Relaxed crystal structures

Cu2FeO4 (Fd-3m), relaxed in r2SCAN:
{"group": "Fd-3m", "origin": 2, "cell": {"a": 8.255}, "sites": [["Cu", "16c", 0, 0, 0], ["Fe", "8b", 0.375, 0.375, 0.375], ["O", "32e", 0.2449, 0.2449, 0.2449]]}

Cu2FeO4 (I41/amd), relaxed in r2SCAN:
{"group": "I4_1/amd", "origin": 2, "cell": {"a": 5.73, "c": 8.607}, "sites": [["Fe", "4a", 0, 0.75, 0.125], ["Cu", "8d", 0, 0, 0.5], ["O", "16h", 0, 0.0133, 0.2508]]}

Cu2MnO4 (Fd-3m), relaxed in r2SCAN:
{"group": "Fd-3m", "origin": 2, "cell": {"a": 8.258}, "sites": [["Cu", "16c", 0, 0, 0], ["Mn", "8b", 0.375, 0.375, 0.375], ["O", "32e", 0.2439, 0.2439, 0.2439]]}
